Relaxed point defects in KGaAs4 (Pnma)

Each is one defect in a periodic cell, named by the atoms that it adds and removes. Nearby atoms may have rearranged, and its site needn't be the most stable one. Unless it was free, the lattice is the bulk crystal's, which may come from another functional.

One Ga vacancy (As48Ga11K12, charge +1), loosely relaxed in r2SCAN:
71
Lattice="9.8199 0 0 0 11.3372 0 0 0 16.6775" pbc="T T T"
As 9.573 0.934 0.821
As 9.499 4.735 0.807
As 9.497 8.497 0.771
K 6.705 2.851 1.178
K 6.672 6.606 1.158
K 6.687 10.397 1.15
As 3.164 6.642 1.833
As 3.107 2.773 1.859
As 3.093 10.44 1.883
Ga 1.666 4.744 2.282
Ga 1.613 8.492 2.295
As 1.593 0.942 2.549
As 5.722 0.958 3.787
As 5.619 4.724 3.796
As 5.691 8.521 3.77
As 4.044 2.803 4.135
As 4.044 6.662 4.116
As 4.108 10.434 4.145
As 8.904 3.201 4.257
As 9.016 6.415 4.302
As 8.98 10.25 4.26
As 0.943 4.687 4.645
As 0.726 8.509 4.583
Ga 6.616 0.963 6.083
Ga 6.489 4.732 6.115
Ga 6.567 8.48 6.082
As 8.13 2.884 6.499
As 8.066 6.58 6.533
As 8.124 10.397 6.5
K 1.734 2.787 7.237
K 1.762 10.398 7.166
K 1.713 6.63 7.261
As 4.617 0.949 7.566
As 4.521 4.709 7.612
As 4.58 8.491 7.576
As 5.194 2.828 9.112
As 5.195 6.6 9.106
As 5.208 10.384 9.085
K 8.024 0.949 9.54
K 8.028 4.716 9.533
K 8.035 8.504 9.514
As 1.725 0.934 10.175
As 1.731 4.715 10.191
As 1.734 8.498 10.188
Ga 3.218 2.822 10.612
Ga 3.226 6.607 10.621
Ga 3.23 10.389 10.591
As 8.992 6.614 12.147
As 9.009 2.831 12.174
As 8.996 10.396 12.16
As 0.806 0.92 12.449
As 0.799 4.714 12.462
As 0.793 8.485 12.454
As 5.71 0.934 12.632
As 5.72 4.701 12.628
As 5.728 8.491 12.627
As 4.088 2.836 12.923
As 4.109 6.617 12.925
As 4.095 10.393 12.904
Ga 8.151 2.821 14.487
Ga 8.14 6.604 14.459
Ga 8.143 10.406 14.471
As 6.644 0.945 14.907
As 6.654 4.712 14.902
As 6.661 8.503 14.901
K 3.156 0.943 15.546
K 3.15 4.73 15.533
K 3.145 8.503 15.529
As 0.313 6.603 15.941
As 0.339 2.839 15.984
As 0.34 10.388 15.953

One Ga vacancy (As48Ga11K12, charge +3), loosely relaxed in r2SCAN:
71
Lattice="9.8199 0 0 0 11.3372 0 0 0 16.6775" pbc="T T T"
As 9.532 4.722 0.738
As 9.505 8.494 0.694
As 9.61 0.948 0.77
K 6.717 2.813 1.145
K 6.715 6.593 1.141
K 6.766 10.376 1.15
As 3.232 6.617 1.796
As 3.144 2.722 1.883
As 1.807 0.67 2.238
Ga 1.653 4.702 2.235
Ga 1.483 8.192 2.293
As 5.662 4.682 3.739
As 5.593 0.847 3.814
As 5.603 8.546 3.797
As 9.026 2.887 4.146
As 4.07 6.604 4.1
As 4.063 2.801 4.162
As 9.064 6.615 4.225
As 4.029 10.379 4.19
As 9.03 10.38 4.189
As 0.807 0.953 4.474
As 0.859 4.717 4.558
As 0.856 8.521 4.606
Ga 6.614 4.696 6.021
Ga 6.636 0.912 6.079
Ga 6.648 8.499 6.084
As 8.117 2.814 6.415
As 8.097 6.589 6.469
As 8.138 10.385 6.469
K 1.761 2.825 7.262
K 1.752 6.583 7.28
K 1.732 10.385 7.315
As 4.614 0.907 7.495
As 4.628 4.699 7.506
As 4.616 8.502 7.49
As 5.183 2.795 9.018
As 5.178 6.605 9.01
As 5.192 10.367 9.012
K 8.042 0.923 9.545
K 8.027 4.685 9.499
K 8.052 8.474 9.533
As 1.766 0.925 10.188
As 1.755 4.698 10.186
As 1.765 8.472 10.191
Ga 3.25 2.819 10.584
Ga 3.25 6.585 10.584
Ga 3.241 10.368 10.588
As 9.058 2.805 12.149
As 9.036 6.588 12.124
As 9.055 10.373 12.143
As 0.854 0.902 12.465
As 0.836 4.691 12.46
As 0.834 8.456 12.459
As 5.787 0.913 12.598
As 5.813 4.678 12.588
As 5.803 8.47 12.588
As 4.178 2.825 12.857
As 4.196 6.584 12.853
As 4.178 10.371 12.854
Ga 8.17 6.589 14.429
Ga 8.176 10.378 14.441
Ga 8.18 2.793 14.452
As 6.683 0.915 14.891
As 6.701 4.691 14.882
As 6.693 8.482 14.881
K 3.188 0.96 15.394
K 3.164 8.457 15.385
K 3.206 4.71 15.455
As 0.386 2.832 15.925
As 0.366 6.594 15.889
As 0.391 10.4 15.914

One Ga vacancy (As48Ga11K12, charge -1), loosely relaxed in r2SCAN:
71
Lattice="9.8199 0 0 0 11.3372 0 0 0 16.6775" pbc="T T T"
As 9.476 4.773 0.698
As 9.487 8.467 0.683
K 6.854 2.78 1.084
K 6.663 6.613 1.064
K 6.882 10.45 1.087
As 3.154 6.618 1.774
As 3.056 2.779 1.86
As 3.066 10.453 1.866
As 1.375 0.942 2.075
Ga 1.598 4.75 2.199
Ga 1.599 8.481 2.198
As 5.686 4.689 3.718
As 5.688 8.524 3.716
As 5.7 0.939 3.754
As 4.091 6.619 4.031
As 4.07 2.822 4.099
As 4.072 10.422 4.105
As 9.031 2.858 4.237
As 9.006 6.619 4.247
As 9.033 10.386 4.231
As 0.846 0.937 4.536
As 0.824 4.734 4.549
As 0.821 8.476 4.547
Ga 6.572 4.722 6.037
Ga 6.575 8.516 6.035
Ga 6.585 0.947 6.056
As 8.075 2.836 6.495
As 8.043 6.619 6.5
As 8.083 10.401 6.491
K 1.762 2.843 7.205
K 1.746 6.61 7.205
K 1.765 10.374 7.203
As 4.594 0.946 7.534
As 4.588 4.726 7.526
As 4.592 8.507 7.528
As 5.193 2.837 9.058
As 5.203 6.611 9.053
As 5.189 10.388 9.063
K 8.02 0.949 9.501
K 8.031 4.72 9.478
K 8.024 8.513 9.481
As 1.71 0.942 10.111
As 1.717 4.722 10.108
As 1.716 8.486 10.104
Ga 3.192 10.383 10.55
Ga 3.201 2.832 10.55
Ga 3.218 6.605 10.559
As 8.978 2.838 12.124
As 8.965 6.617 12.086
As 8.981 10.398 12.121
As 0.786 0.933 12.39
As 0.772 4.715 12.381
As 0.774 8.488 12.376
As 5.694 0.929 12.552
As 5.707 4.704 12.577
As 5.706 8.496 12.585
As 4.076 2.836 12.85
As 4.085 6.617 12.872
As 4.069 10.394 12.851
Ga 8.131 6.603 14.42
Ga 8.207 2.834 14.494
Ga 8.207 10.394 14.489
As 6.649 0.943 14.791
As 6.636 4.702 14.838
As 6.649 8.511 14.842
K 2.981 0.95 15.426
K 2.928 4.648 15.447
K 2.947 8.568 15.45
As 0.312 6.607 15.86
As 0.116 2.694 16.213
As 0.165 10.505 16.155

One Ga vacancy (As48Ga11K12, charge -3), loosely relaxed in r2SCAN:
71
Lattice="9.8199 0 0 0 11.3372 0 0 0 16.6775" pbc="T T T"
As 9.579 4.737 0.706
As 9.585 8.488 0.691
As 0.14 0.935 0.818
K 6.758 6.607 1.204
K 6.997 2.756 1.324
K 6.983 10.46 1.304
As 3.226 6.601 1.851
As 2.951 2.607 2.115
As 2.949 10.581 2.13
Ga 1.703 4.694 2.295
Ga 1.694 8.489 2.294
As 1.4 0.876 3.492
As 5.811 4.723 3.795
As 5.829 8.511 3.786
As 5.749 0.951 3.864
As 4.214 6.628 4.104
As 4.155 2.862 4.208
As 4.184 10.383 4.227
As 9.112 10.408 4.21
As 9.142 2.788 4.276
As 8.919 6.566 4.272
As 0.736 4.755 4.544
As 0.686 8.436 4.518
Ga 6.678 0.953 6.136
Ga 6.62 4.708 6.126
Ga 6.644 8.541 6.113
As 8.142 2.853 6.547
As 8.162 10.402 6.533
As 8.082 6.616 6.582
K 1.78 10.48 6.84
K 1.776 2.728 6.88
K 1.755 6.62 7.118
As 4.637 0.946 7.599
As 4.573 4.719 7.584
As 4.589 8.519 7.576
As 5.181 2.845 9.137
As 5.169 6.617 9.115
As 5.189 10.379 9.137
K 8.034 0.957 9.399
K 8.021 4.724 9.416
K 8.037 8.52 9.404
As 1.685 0.942 10.111
As 1.68 4.712 10.103
As 1.684 8.509 10.101
Ga 3.167 2.832 10.584
Ga 3.159 6.612 10.575
Ga 3.171 10.393 10.58
As 8.89 2.851 12.072
As 8.892 6.624 12.083
As 8.876 10.409 12.068
As 0.692 0.94 12.364
As 0.706 4.721 12.369
As 0.693 8.509 12.361
As 5.61 0.942 12.649
As 5.583 4.729 12.642
As 5.6 8.499 12.65
As 3.971 2.837 12.942
As 3.95 6.629 12.931
As 3.977 10.408 12.938
Ga 8.106 2.85 14.432
Ga 8.1 6.607 14.435
Ga 8.106 10.385 14.433
As 6.621 0.949 14.886
As 6.59 4.722 14.883
As 6.606 8.503 14.888
K 3.128 4.69 15.678
K 3.131 8.54 15.678
K 3.1 0.948 15.78
As 0.306 2.89 15.828
As 0.322 6.605 15.85
As 0.316 10.331 15.816

One Ga vacancy (As48Ga11K12, charge +2, atomic moments summing to 0.5 μB), loosely relaxed in r2SCAN:
71
Lattice="9.8199 0 0 0 11.3372 0 0 0 16.6775" pbc="T T T"
As 9.523 4.724 0.745
As 9.506 8.489 0.701
As 9.584 0.951 0.774
K 6.705 2.806 1.138
K 6.712 6.59 1.134
K 6.766 10.37 1.142
As 3.236 6.611 1.791
As 3.133 2.726 1.867
As 1.788 0.668 2.219
Ga 1.652 4.7 2.239
Ga 1.491 8.185 2.302
As 5.681 4.67 3.738
As 5.643 0.851 3.778
As 5.657 8.515 3.762
As 4.081 2.785 4.139
As 4.094 6.597 4.091
As 9.013 2.883 4.162
As 9.042 6.61 4.241
As 9.009 10.374 4.198
As 4.101 10.362 4.295
As 0.798 0.947 4.468
As 0.845 4.717 4.56
As 0.84 8.516 4.609
Ga 6.595 4.691 6.045
Ga 6.603 0.917 6.065
Ga 6.602 8.495 6.071
As 8.107 2.807 6.435
As 8.078 6.592 6.483
As 8.109 10.381 6.471
K 1.776 2.821 7.25
K 1.768 6.585 7.273
K 1.77 10.387 7.292
As 4.62 0.927 7.538
As 4.619 4.699 7.535
As 4.612 8.486 7.534
As 5.237 2.816 9.059
As 5.237 6.588 9.052
As 5.231 10.369 9.052
K 8.064 0.926 9.508
K 8.066 4.695 9.491
K 8.066 8.482 9.503
As 1.77 0.928 10.176
As 1.767 4.699 10.176
As 1.771 8.475 10.177
Ga 3.271 2.817 10.571
Ga 3.273 6.586 10.57
Ga 3.262 10.372 10.569
As 9.047 2.809 12.139
As 9.03 6.594 12.12
As 9.048 10.375 12.139
As 0.849 0.907 12.445
As 0.835 4.694 12.444
As 0.835 8.458 12.439
As 5.774 0.914 12.595
As 5.799 4.688 12.588
As 5.788 8.481 12.589
As 4.167 2.83 12.864
As 4.181 6.595 12.859
As 4.156 10.378 12.862
Ga 8.167 2.803 14.442
Ga 8.158 6.589 14.423
Ga 8.166 10.38 14.436
As 6.675 0.921 14.884
As 6.685 4.695 14.881
As 6.685 8.485 14.88
K 3.172 0.969 15.394
K 3.188 4.712 15.449
K 3.149 8.458 15.387
As 0.365 2.834 15.925
As 0.35 6.592 15.887
As 0.376 10.402 15.919

One As vacancy (As47Ga12K12, charge +1), loosely relaxed in r2SCAN:
71
Lattice="9.8199 0 0 0 11.3372 0 0 0 16.6775" pbc="T T T"
As 9.631 0.987 0.763
As 9.674 4.653 0.785
As 9.519 8.495 0.765
K 6.854 2.838 1.176
K 6.746 6.57 1.165
K 6.735 10.423 1.166
As 3.213 6.578 1.803
As 3.201 10.43 1.796
Ga 1.663 8.494 2.24
Ga 1.727 0.956 2.359
Ga 1.799 4.645 2.368
As 5.519 1.059 3.713
As 5.521 4.627 3.724
As 5.743 8.504 3.724
As 3.714 2.878 3.941
As 4.104 6.653 4.069
As 4.104 10.389 4.06
As 9.035 6.623 4.188
As 9.048 10.423 4.196
As 9.039 2.849 4.277
As 0.837 0.961 4.646
As 0.837 4.713 4.631
As 0.822 8.503 4.564
Ga 6.507 0.989 6.017
Ga 6.488 4.685 6.008
Ga 6.578 8.508 6.033
As 8.01 6.585 6.418
As 8.037 10.437 6.423
As 8.016 2.847 6.497
K 1.736 2.838 7.29
K 1.748 6.625 7.251
K 1.76 10.377 7.256
As 4.608 8.507 7.546
As 4.568 0.949 7.56
As 4.562 4.723 7.569
As 5.208 2.832 9.08
As 5.22 6.613 9.071
As 5.217 10.395 9.069
K 8.042 0.946 9.469
K 8.04 4.73 9.472
K 8.045 8.504 9.465
As 1.745 0.937 10.179
As 1.746 4.721 10.179
As 1.739 8.498 10.178
Ga 3.238 2.829 10.591
Ga 3.245 6.615 10.58
Ga 3.244 10.385 10.581
As 9.001 2.838 12.12
As 9 6.613 12.147
As 8.997 10.397 12.139
As 0.797 0.929 12.439
As 0.802 4.71 12.44
As 0.799 8.49 12.444
As 5.727 0.933 12.617
As 5.725 4.711 12.618
As 5.756 8.488 12.624
As 4.103 2.839 12.902
As 4.115 6.629 12.889
As 4.119 10.384 12.89
Ga 8.142 2.831 14.433
Ga 8.156 6.591 14.467
Ga 8.153 10.402 14.458
As 6.655 0.949 14.892
As 6.653 4.709 14.894
As 6.682 8.497 14.905
K 3.142 0.911 15.458
K 3.144 4.759 15.462
K 3.179 8.502 15.521
As 0.365 2.824 15.861
As 0.353 6.597 15.946
As 0.349 10.385 15.935

One As vacancy (As47Ga12K12, charge -1), relaxed in r2SCAN:
71
Lattice="9.8199 0 0 0 11.3372 0 0 0 16.6775" pbc="T T T"
As 9.506 4.794 0.796
As 9.514 8.43 0.771
K 6.775 2.83 1.143
K 6.653 6.615 1.13
K 6.815 10.404 1.138
As 3.107 2.828 1.741
As 3.085 10.439 1.716
Ga 1.358 0.978 1.755
As 3.174 6.627 1.827
Ga 1.673 4.748 2.241
Ga 1.669 8.505 2.236
As 5.706 0.947 3.74
As 5.671 8.536 3.744
As 5.695 4.702 3.757
As 4.054 2.819 4.017
As 4.03 10.459 3.998
As 4.093 6.635 4.083
As 0.663 0.951 4.165
As 8.917 2.918 4.199
As 8.92 10.347 4.189
As 9.024 6.629 4.252
As 0.799 4.712 4.555
As 0.803 8.517 4.553
Ga 6.574 0.948 6.055
Ga 6.576 4.721 6.069
Ga 6.568 8.53 6.056
As 8.075 2.828 6.505
As 8.047 6.63 6.509
As 8.079 10.412 6.498
K 1.761 2.787 7.086
K 1.759 10.441 7.083
K 1.746 6.613 7.2
As 4.598 0.946 7.554
As 4.594 4.726 7.562
As 4.596 8.507 7.562
As 5.224 2.83 9.073
As 5.231 6.612 9.08
As 5.225 10.395 9.075
K 8.071 4.703 9.532
K 8.07 8.527 9.518
K 8.059 0.951 9.589
As 1.756 0.941 10.146
As 1.757 4.711 10.158
As 1.763 8.49 10.152
Ga 3.255 2.829 10.581
Ga 3.263 6.597 10.597
Ga 3.248 10.385 10.573
As 9.035 6.614 12.132
As 9.074 10.401 12.246
As 9.076 2.817 12.273
As 0.898 0.922 12.45
As 0.852 4.725 12.448
As 0.854 8.471 12.436
As 5.748 0.925 12.607
As 5.798 4.682 12.623
As 5.782 8.496 12.62
As 4.137 2.841 12.888
As 4.173 6.605 12.91
As 4.125 10.385 12.883
Ga 8.201 6.599 14.461
Ga 8.267 2.766 14.637
Ga 8.267 10.417 14.608
As 6.665 0.923 14.873
As 6.726 4.692 14.899
As 6.721 8.504 14.888
K 3.095 0.943 15.446
K 3.024 4.665 15.512
K 3.04 8.541 15.504
As 0.367 6.596 15.91
As 0.247 10.502 16.318
As 0.216 2.669 16.409

One As vacancy (As47Ga12K12, charge -3), loosely relaxed in r2SCAN:
71
Lattice="9.8199 0 0 0 11.3372 0 0 0 16.6775" pbc="T T T"
As 9.536 8.552 0.702
As 9.555 4.597 0.752
K 6.834 6.613 1.149
K 6.919 10.503 1.134
K 6.719 2.872 1.171
As 3.172 6.661 1.828
As 3.129 10.506 1.784
As 3.2 2.871 1.853
Ga 1.517 1.074 2.037
Ga 1.676 4.755 2.24
Ga 1.676 8.572 2.2
As 5.763 0.966 3.773
As 5.797 4.804 3.802
As 5.765 8.515 3.778
As 4.109 10.467 4.014
As 4.17 2.876 4.075
As 4.147 6.653 4.086
As 9.021 2.9 4.268
As 9.076 6.638 4.315
As 9.031 10.413 4.252
As 0.82 0.995 4.473
As 0.855 8.551 4.542
As 0.86 4.722 4.587
Ga 6.616 0.962 6.089
Ga 6.641 4.775 6.111
Ga 6.63 8.515 6.088
As 8.098 2.858 6.547
As 8.11 10.419 6.536
As 8.143 6.652 6.597
K 1.782 10.422 7.13
K 1.791 2.819 7.162
K 1.796 6.622 7.18
As 4.614 0.948 7.569
As 4.619 4.734 7.559
As 4.625 8.496 7.563
As 5.201 2.83 9.096
As 5.195 6.618 9.113
As 5.2 10.382 9.11
K 8.03 0.959 9.506
K 8.034 4.693 9.541
K 8.025 8.497 9.491
As 1.719 0.92 10.132
As 1.707 4.693 10.134
As 1.684 8.464 10.088
Ga 3.204 2.816 10.583
Ga 3.191 6.593 10.585
Ga 3.184 10.344 10.567
As 8.964 6.568 12.127
As 8.959 10.389 12.088
As 8.997 2.786 12.214
As 0.795 0.876 12.411
As 0.788 4.703 12.421
As 0.744 8.476 12.367
As 5.649 0.899 12.59
As 5.676 8.457 12.596
As 5.707 4.649 12.653
As 4.052 2.81 12.899
As 4.054 6.592 12.898
As 4.03 10.317 12.88
Ga 8.16 10.349 14.445
Ga 8.144 6.54 14.469
Ga 8.279 2.701 14.637
As 6.615 0.891 14.816
As 6.682 4.612 14.888
As 6.65 8.453 14.851
K 3.078 0.902 15.507
K 2.909 4.594 15.544
K 2.972 8.502 15.528
As 0.294 6.527 15.946
As 0.238 10.519 15.97
As 0.02 2.021 16.645

One interstitial K atom (As48Ga12K13, charge +1), relaxed in r2SCAN:
73
Lattice="9.8199 0 0 0 11.3372 0 0 0 16.6775" pbc="T T T"
K 4.985 8.513 0.595
As 9.581 1.052 0.7
As 9.582 4.622 0.699
As 9.526 8.5 0.739
K 6.608 2.829 1.105
K 7.126 6.385 1.459
K 7.14 10.608 1.463
As 3.191 2.836 1.854
As 3.079 6.557 1.879
As 3.072 10.456 1.885
Ga 1.642 1.016 2.294
Ga 1.646 4.658 2.29
Ga 1.649 8.502 2.274
As 5.72 0.959 3.82
As 5.725 4.693 3.823
As 5.735 8.495 3.779
As 4.101 2.844 4.123
As 4.115 6.612 4.111
As 4.114 10.41 4.114
As 8.969 2.844 4.306
As 9.033 6.621 4.307
As 9.038 10.401 4.307
As 0.797 0.97 4.595
As 0.798 4.688 4.59
As 0.831 8.494 4.596
Ga 6.578 0.947 6.128
Ga 6.577 4.726 6.133
Ga 6.589 8.505 6.108
As 8.073 10.394 6.549
As 8.06 2.836 6.571
As 8.072 6.617 6.553
K 1.743 2.831 7.246
K 1.753 6.598 7.224
K 1.755 10.398 7.222
As 4.581 0.951 7.58
As 4.58 4.719 7.582
As 4.583 8.504 7.554
As 5.21 2.832 9.102
As 5.197 6.617 9.084
As 5.2 10.385 9.082
K 8.037 0.954 9.46
K 8.034 4.718 9.462
K 8.034 8.507 9.476
As 1.733 0.951 10.142
As 1.73 4.708 10.14
As 1.736 8.501 10.12
Ga 3.231 2.831 10.586
Ga 3.213 6.6 10.566
Ga 3.218 10.401 10.566
As 8.986 2.837 12.078
As 8.959 6.583 12.069
As 8.958 10.434 12.075
As 0.715 8.492 12.336
As 0.786 0.934 12.396
As 0.784 4.712 12.395
As 5.734 8.494 12.492
As 5.725 0.959 12.602
As 5.725 4.694 12.597
As 4.082 2.844 12.903
As 4.131 6.613 12.852
As 4.131 10.408 12.854
Ga 8.148 2.833 14.4
Ga 8.155 6.576 14.392
Ga 8.153 10.427 14.398
As 6.726 8.499 14.723
As 6.655 0.947 14.878
As 6.657 4.718 14.873
K 2.659 8.511 14.984
K 3.201 0.936 15.55
K 3.206 4.747 15.552
As 0.396 2.835 15.79
As 0.297 6.574 15.909
As 0.295 10.432 15.913

One interstitial Ga atom (As48Ga13K12, charge +1), relaxed in r2SCAN:
73
Lattice="9.8199 0 0 0 11.3372 0 0 0 16.6775" pbc="T T T"
As 9.451 0.948 0.821
As 9.449 4.719 0.844
As 9.509 8.508 0.754
K 6.43 6.526 0.924
K 6.448 10.465 0.926
K 6.652 2.83 1.109
As 3.204 2.83 1.741
As 3.126 6.601 1.771
As 3.131 10.414 1.78
Ga 1.673 0.983 2.23
Ga 1.686 4.686 2.238
Ga 1.695 8.508 2.255
Ga 8.122 8.477 3.075
As 5.792 0.901 3.726
As 5.749 4.748 3.743
As 5.557 8.496 3.832
As 4.18 2.814 4.002
As 4.006 6.524 4.055
As 4.034 10.493 4.056
As 9.111 2.855 4.276
As 9.27 6.562 4.416
As 9.206 10.439 4.392
As 0.971 1.076 4.602
As 1.043 4.594 4.626
As 1.043 8.51 4.645
Ga 6.619 0.952 6.054
Ga 6.609 4.733 6.062
Ga 6.614 8.507 6.093
As 8.101 2.847 6.506
As 8.101 6.621 6.563
As 8.096 10.396 6.567
K 1.787 2.827 7.337
K 1.788 6.593 7.291
K 1.793 10.425 7.276
As 4.628 0.949 7.539
As 4.625 4.734 7.551
As 4.62 8.504 7.574
As 5.216 2.835 9.075
As 5.227 6.611 9.094
As 5.227 10.401 9.083
K 8.048 0.963 9.492
K 8.046 4.725 9.496
K 8.046 8.509 9.52
As 1.73 0.942 10.165
As 1.73 4.723 10.165
As 1.733 8.504 10.158
Ga 3.228 2.833 10.567
Ga 3.228 6.614 10.571
Ga 3.231 10.393 10.569
As 9.012 2.845 12.132
As 9.012 6.619 12.136
As 9.006 10.406 12.127
As 0.806 0.936 12.433
As 0.811 4.716 12.435
As 0.808 8.499 12.428
As 5.694 0.94 12.556
As 5.689 4.715 12.554
As 5.696 8.493 12.567
As 4.078 2.842 12.87
As 4.081 6.622 12.877
As 4.085 10.401 12.875
Ga 8.119 2.836 14.426
Ga 8.108 6.596 14.423
Ga 8.104 10.411 14.414
As 6.612 0.96 14.821
As 6.611 4.709 14.818
As 6.635 8.502 14.83
K 3.082 0.97 15.472
K 3.082 4.711 15.472
K 3.057 8.512 15.458
As 0.245 10.439 15.939
As 0.233 2.84 15.976
As 0.245 6.565 15.958

One interstitial Ga atom (As48Ga13K12, charge +3), relaxed in r2SCAN:
73
Lattice="9.8199 0 0 0 11.3372 0 0 0 16.6775" pbc="T T T"
K 5.857 10.39 0.401
As 9.438 0.837 0.937
As 9.477 4.718 0.943
As 9.444 8.611 0.931
K 6.626 2.812 1.011
K 6.627 6.637 1.011
As 3.17 2.822 1.737
As 3.176 6.641 1.742
As 3.079 10.399 1.808
Ga 1.69 0.967 2.328
Ga 1.752 4.737 2.305
Ga 1.694 8.499 2.326
Ga 7.921 10.412 2.62
As 5.892 0.802 3.702
As 5.853 4.725 3.672
As 5.885 8.61 3.702
As 4.277 2.822 3.915
As 4.26 6.644 3.929
As 4.184 10.393 4.005
As 9.137 2.845 4.293
As 9.137 6.618 4.291
As 0.934 4.72 4.628
As 1.039 1.048 4.696
As 1.035 8.393 4.687
As 9.375 10.401 4.655
Ga 6.635 4.727 6.014
Ga 6.66 0.933 6.064
Ga 6.659 8.509 6.066
As 8.1 2.84 6.505
As 8.11 6.609 6.507
As 8.107 10.389 6.71
K 1.748 2.86 7.351
K 1.749 6.576 7.352
K 1.809 10.381 7.356
As 4.613 0.938 7.474
As 4.625 4.713 7.465
As 4.619 8.486 7.479
As 5.189 2.825 8.993
As 5.191 6.592 9.003
As 5.194 10.383 8.993
K 8.026 4.718 9.525
K 8.035 0.972 9.567
K 8.034 8.466 9.57
As 1.746 0.944 10.17
As 1.743 4.715 10.171
As 1.751 8.496 10.173
Ga 3.24 2.834 10.545
Ga 3.24 6.604 10.544
Ga 3.236 10.395 10.566
As 9.075 10.4 12.14
As 9.097 2.865 12.173
As 9.099 6.6 12.174
As 0.865 0.935 12.451
As 5.722 0.948 12.48
As 0.905 4.717 12.46
As 5.724 4.717 12.538
As 0.868 8.5 12.453
As 5.725 8.485 12.475
As 4.114 2.844 12.832
As 4.117 6.62 12.83
As 4.14 10.397 12.848
Ga 8.14 2.88 14.427
Ga 8.131 6.577 14.42
Ga 8.112 10.404 14.387
As 6.656 0.988 14.726
As 6.661 8.473 14.72
As 6.613 4.726 14.816
K 2.943 0.993 15.368
K 2.937 8.458 15.372
K 3.055 4.724 15.461
As 0.188 10.392 16.015
As 0.142 2.82 16.103
As 0.127 6.627 16.108

One interstitial Ga atom (As48Ga13K12, charge -1), loosely relaxed in r2SCAN:
73
Lattice="9.8199 0 0 0 11.3372 0 0 0 16.6775" pbc="T T T"
As 9.542 4.735 0.781
As 9.535 8.496 0.777
As 9.547 0.944 0.865
K 6.702 6.562 1.033
K 6.776 10.404 1.003
K 6.72 2.894 1.072
As 3.213 10.377 1.512
As 3.178 2.842 1.812
As 3.181 6.598 1.796
Ga 1.75 8.52 2.213
Ga 1.783 0.893 2.31
Ga 1.687 4.725 2.308
As 5.964 1.069 3.628
As 5.969 8.404 3.592
As 4.502 10.39 3.568
As 5.864 4.734 3.737
As 4.235 2.848 4.016
As 4.193 6.698 4.023
As 8.802 2.99 4.175
As 9.11 6.668 4.308
As 9.16 10.455 4.346
As 0.716 4.68 4.571
As 0.968 8.585 4.58
As 1.203 0.675 4.717
Ga 3.03 10.298 5.534
Ga 6.524 0.972 6.033
Ga 6.491 8.552 6.008
Ga 6.552 4.751 6.094
As 8.017 2.852 6.501
As 8.021 6.684 6.527
As 7.968 10.419 6.527
K 1.673 2.848 7.194
K 1.688 6.594 7.198
As 4.319 8.637 7.251
As 4.419 0.889 7.367
As 4.503 4.771 7.509
K 1.047 10.394 7.787
As 5.077 2.826 8.916
As 5.018 10.37 8.862
As 5.197 6.472 9.095
K 7.985 4.679 9.449
K 7.798 0.965 9.537
K 7.808 8.463 9.537
As 1.694 0.974 10.228
As 1.68 4.719 10.155
As 1.726 8.429 10.226
Ga 3.221 2.862 10.524
Ga 3.177 10.379 10.526
Ga 3.27 6.539 10.562
As 8.965 2.83 12.149
As 8.964 6.608 12.126
As 8.983 10.391 12.129
As 0.769 4.705 12.422
As 0.766 0.932 12.476
As 0.767 8.472 12.464
As 5.709 0.941 12.563
As 5.743 4.719 12.588
As 5.704 8.477 12.578
As 4.1 2.86 12.831
As 4.089 10.398 12.82
As 4.102 6.593 12.892
Ga 8.13 6.597 14.444
Ga 8.122 10.399 14.442
Ga 8.142 2.829 14.473
As 6.617 0.95 14.841
As 6.634 8.496 14.846
As 6.637 4.71 14.881
K 3.121 0.974 15.444
K 3.102 8.488 15.435
K 3.132 4.713 15.543
As 0.313 6.612 15.912
As 0.285 10.413 15.948
As 0.311 2.814 15.967

One interstitial Ga atom (As48Ga13K12, charge -3), relaxed in r2SCAN:
73
Lattice="9.8199 0 0 0 11.3372 0 0 0 16.6775" pbc="T T T"
As 9.556 0.902 0.684
As 9.425 4.768 0.847
As 9.413 8.456 0.888
K 6.52 6.551 1.099
K 6.769 2.826 1.245
K 6.746 10.389 1.209
As 3.28 10.438 1.726
As 3.184 2.889 1.783
As 3.126 6.652 1.812
Ga 1.728 0.949 2.187
Ga 1.649 4.757 2.244
Ga 1.695 8.607 2.228
Ga 8.7 8.051 3.28
As 5.734 0.979 3.791
As 5.605 4.695 3.843
As 5.763 8.448 3.767
As 4.128 10.439 4.03
As 3.965 2.754 4.105
As 4.018 6.594 4.099
As 8.536 5.784 4.186
As 9.3 2.74 4.294
As 9.229 10.498 4.292
As 1.201 1.031 4.605
As 0.893 4.718 4.577
As 0.992 8.652 4.565
Ga 6.696 8.464 6.033
Ga 6.662 0.92 6.073
Ga 6.557 4.66 6.115
As 8.151 2.807 6.504
As 8.097 6.522 6.506
As 8.142 10.371 6.528
K 1.783 6.665 7.098
K 1.864 10.412 7.147
K 1.802 2.864 7.201
As 4.673 0.945 7.589
As 4.588 4.69 7.649
As 4.683 8.476 7.567
As 5.236 6.589 9.133
As 5.239 10.37 9.113
As 5.22 2.813 9.169
K 8.075 0.95 9.392
K 8.061 4.703 9.438
K 8.073 8.483 9.392
As 1.715 0.951 10.045
As 1.728 4.744 10.147
As 1.735 8.501 10.117
Ga 3.208 10.419 10.547
Ga 3.183 2.815 10.578
Ga 3.233 6.629 10.591
As 8.944 10.418 12.027
As 8.977 2.837 12.134
As 8.949 6.622 12.129
As 0.78 0.914 12.4
As 0.772 4.726 12.417
As 0.743 8.518 12.368
As 5.642 0.984 12.62
As 5.647 4.737 12.621
As 5.687 8.532 12.635
As 3.999 2.878 12.917
As 4.049 6.666 12.931
As 4.032 10.428 12.895
Ga 8.199 10.472 14.404
Ga 8.15 2.835 14.469
Ga 8.132 6.641 14.481
As 6.62 0.967 14.859
As 6.629 4.733 14.865
As 6.678 8.572 14.885
As 0.493 10.974 15.423
K 2.888 8.61 15.549
K 3.305 1.075 15.629
K 3.048 4.789 15.574
As 0.263 2.868 15.999
As 0.224 6.607 16.044
